Relaxed point defects in Bi3O2Se3 (I4/mmm)

Each is one defect in a periodic cell, named by the atoms that it adds and removes. Nearby atoms may have rearranged, and its site needn't be the most stable one. Unless it was free, the lattice is the bulk crystal's, which may come from another functional.

One interstitial N atom (Bi48NO32Se48, charge -3), loosely relaxed in r2SCAN+rVV10:
129
Lattice="8.0349 -8.0349 0 8.0349 8.0349 0 6.0262 2.0087 22.3652" pbc="T T T"
Se 10.047 -6.014 1.164
Se 6.022 -1.994 1.163
Se 10.045 -1.998 1.172
Se 14.054 -1.997 1.181
Se 6.024 2.021 1.185
Se 10.023 2.02 1.179
Se 14.053 2.017 1.157
Se 10.026 6.039 1.174
Bi 8.027 -4.001 2.611
Bi 12.035 -4.003 2.6
Bi 4.014 0.012 2.643
Bi 8.021 0.013 2.646
Bi 12.048 0.019 2.643
Bi 16.057 0.017 2.645
Bi 8.037 4.033 2.604
Bi 12.045 4.032 2.611
O 8.022 -5.999 3.838
O 6.02 -4.008 3.847
O 10.04 -4.008 3.819
O 4.02 -2.013 3.838
O 8.022 -2.015 3.84
O 12.068 -1.999 3.831
O 2.003 0.012 3.845
O 10.038 0.009 3.846
O 4.033 2.022 3.833
O 8.009 2.023 3.835
O 12.055 2.037 3.839
O 10.037 4.029 3.822
O 8.01 6.038 3.834
O 6.019 -0.014 3.87
O 14.054 0.035 3.869
O 6.019 4.03 3.862
Bi 10.082 -5.987 5.105
Bi 6.017 -1.983 5.068
Bi 10.081 -2.019 5.105
Bi 9.988 2.05 5.109
Bi 14.054 2.01 5.067
Bi 9.988 6.016 5.108
Bi 14.049 -2.085 5.15
Bi 6.014 2.118 5.153
Se 8.069 -4.008 6.545
Se 3.93 -0.068 6.532
Se 8.121 -0.071 6.53
Se 11.962 0.083 6.528
Se 16.156 0.087 6.53
Se 12.02 4.028 6.548
Se 12.008 -4.004 6.599
Se 8.078 4.027 6.597
Se 14.066 -1.928 8.576
Se 6.031 1.935 8.565
Bi 8.094 -4.017 9.188
Bi 3.995 -0.028 9.191
Bi 8.068 -0.03 9.19
Bi 12.028 0.031 9.187
Bi 16.104 0.032 9.19
Bi 12.003 4.017 9.19
Bi 12.36 -4.02 9.547
Bi 7.745 4.013 9.543
Se 6.032 -2.024 9.71
Se 14.068 2.027 9.708
Se 10.115 -5.995 9.818
Se 10.108 -2.033 9.816
Se 9.983 2.039 9.816
Se 9.988 5.999 9.817
N 6.037 4.009 11.178
Se 12.078 -0.078 12.531
Se 16.048 -0.076 12.533
Se 8.012 0.069 12.533
Se 12.079 8.104 12.536
Se 12.083 4.017 12.66
Se 16.042 4.014 12.662
Bi 14.067 -2.327 12.822
Bi 6.031 2.31 12.829
Bi 9.998 -1.991 13.171
Bi 14.063 1.929 13.167
Bi 10.092 1.979 13.166
Bi 18.034 1.979 13.166
Bi 10.093 6.045 13.17
Bi 14.064 6.092 13.171
Se 11.974 -4.022 13.787
Se 8.117 4.013 13.795
Se 14.065 -1.976 15.781
Se 9.969 -1.934 15.829
Se 10.125 1.915 15.823
Se 18.005 1.918 15.826
Se 6.029 1.964 15.777
Se 14.063 1.956 15.808
Se 10.119 6.102 15.828
Se 14.065 6.058 15.811
Bi 12.161 -4.031 17.209
Bi 7.944 4.003 17.214
Bi 12.087 -0.06 17.258
Bi 16.047 -0.059 17.261
Bi 8.015 0.034 17.262
Bi 12.043 4.004 17.295
Bi 16.09 4.004 17.296
Bi 12.085 8.07 17.26
O 14.067 -4.03 18.516
O 12.055 -2.043 18.521
O 16.08 -2.043 18.521
O 10.046 -0.01 18.529
O 18.085 -0.01 18.529
O 8.042 2.023 18.524
O 12.074 2.005 18.51
O 16.058 2.003 18.51
O 20.09 2.022 18.522
O 10.082 4.005 18.511
O 14.066 4.005 18.529
O 18.047 4.005 18.511
O 12.074 6.01 18.51
O 16.056 6.011 18.508
O 14.067 -0.014 18.556
O 14.065 8.028 18.558
Bi 10.048 -2.029 19.72
Bi 10.054 1.999 19.722
Bi 18.082 2 19.72
Bi 10.054 6.007 19.719
Bi 14.067 -2.014 19.763
Bi 6.032 1.985 19.766
Bi 14.067 1.996 19.753
Bi 14.068 6.011 19.751
Se 12.059 -4.024 21.177
Se 8.038 -0.003 21.194
Se 12.061 -0.026 21.185
Se 16.076 -0.026 21.192
Se 8.039 4.01 21.183
Se 12.055 4.005 21.206
Se 16.075 4.009 21.201
Se 12.059 8.034 21.2

One interstitial N atom (Bi48NO32Se48, charge -1), loosely relaxed in r2SCAN+rVV10:
129
Lattice="8.0349 -8.0349 0 8.0349 8.0349 0 6.0262 2.0087 22.3652" pbc="T T T"
Se 10.048 -6.076 1.17
Se 10.056 -2.057 1.167
Se 14.068 -2.066 1.173
Se 6.034 -2.05 1.164
Se 6.033 1.966 1.165
Se 10.055 1.961 1.168
Se 14.069 1.958 1.169
Se 10.046 5.978 1.166
Bi 8.036 -4.076 2.607
Bi 12.055 -4.074 2.6
Bi 4.021 -0.056 2.591
Bi 8.049 -0.056 2.592
Bi 12.069 -0.066 2.61
Bi 16.071 -0.067 2.61
Bi 8.05 3.962 2.599
Bi 12.069 3.959 2.606
O 8.022 -6.076 3.813
O 6.034 -4.05 3.843
O 10.039 -4.068 3.826
O 4.026 -2.053 3.824
O 8.043 -2.054 3.824
O 12.065 -2.062 3.821
O 2.011 -0.065 3.825
O 6.034 -0.063 3.817
O 10.058 -0.065 3.825
O 4.013 1.944 3.802
O 8.056 1.945 3.802
O 12.081 1.958 3.812
O 6.034 3.951 3.816
O 10.065 3.967 3.825
O 8.04 5.973 3.822
O 14.069 -0.064 3.854
Bi 10.047 -6.087 5.072
Bi 6.035 -2.06 5.062
Bi 10.049 -2.059 5.067
Bi 14.069 -2.094 5.102
Bi 6.035 1.949 5.052
Bi 10.057 1.948 5.071
Bi 14.069 1.922 5.079
Bi 10.056 5.977 5.066
Se 12.019 -4.139 6.41
Se 8.081 3.9 6.409
Se 8.054 -4.054 6.538
Se 12.086 -0.052 6.544
Se 4.011 -0.026 6.53
Se 8.056 -0.031 6.528
Se 16.051 -0.049 6.543
Se 12.052 3.986 6.535
N 14.062 -2.683 8.7
Bi 12.23 -3.925 9.037
Bi 7.862 4.111 9.037
Bi 8.112 -3.934 9.189
Bi 3.973 0.024 9.192
Bi 8.085 0.023 9.189
Bi 12.022 0.166 9.221
Bi 16.107 0.166 9.221
Bi 11.982 4.102 9.187
Se 6.028 -1.969 9.744
Se 10.152 -1.935 9.702
Se 6.028 1.978 9.727
Se 9.938 6.099 9.702
Se 10.098 -5.935 9.778
Se 9.99 2.096 9.776
Se 14.064 2.169 9.755
Se 14.066 -1.573 10.197
Se 12.08 -3.962 12.644
Se 8.041 0.036 12.648
Se 7.995 4.08 12.637
Se 12.029 4.085 12.641
Se 16.083 4.083 12.644
Se 12.038 8.074 12.647
Se 12.051 0.088 12.679
Se 16.06 0.092 12.677
Bi 10.057 -1.997 13.163
Bi 6.023 2.015 13.179
Bi 10.029 2.03 13.18
Bi 14.055 2.043 13.195
Bi 18.08 2.027 13.181
Bi 10.018 6.04 13.162
Bi 14.056 6.044 13.175
Bi 14.055 -2.016 13.301
Se 10.051 -2.026 15.823
Se 6.02 1.996 15.837
Se 10.037 1.995 15.839
Se 14.056 1.991 15.844
Se 18.074 1.995 15.84
Se 10.025 6.008 15.823
Se 14.054 6.01 15.829
Se 14.055 -2.043 15.943
Bi 12.041 -4.043 17.312
Bi 8.027 -0.021 17.302
Bi 12.039 -0.023 17.313
Bi 16.067 -0.023 17.314
Bi 8.029 3.992 17.312
Bi 12.041 3.993 17.304
Bi 16.064 3.993 17.303
Bi 12.042 8.016 17.304
O 12.037 -2.029 18.544
O 16.073 -2.029 18.544
O 10.036 -0.022 18.547
O 18.072 -0.022 18.549
O 8.03 1.982 18.535
O 12.044 1.992 18.534
O 16.065 1.992 18.535
O 20.078 1.982 18.537
O 14.054 3.997 18.54
O 18.068 3.996 18.549
O 12.043 6.008 18.528
O 16.063 6.007 18.527
O 14.054 8.013 18.539
O 14.055 -4.048 18.56
O 14.055 -0.015 18.557
O 10.04 3.996 18.55
Bi 10.032 -2.029 19.781
Bi 14.051 -2.029 19.781
Bi 6.017 1.989 19.78
Bi 10.035 1.989 19.78
Bi 14.051 1.991 19.778
Bi 18.067 1.991 19.783
Bi 10.036 6.007 19.781
Bi 14.052 6.007 19.768
Se 12.049 -4.04 21.192
Se 8.029 -0.025 21.189
Se 12.051 -0.027 21.188
Se 16.062 -0.027 21.191
Se 8.027 3.993 21.194
Se 12.047 3.991 21.19
Se 16.065 3.991 21.191
Se 12.049 8.015 21.196
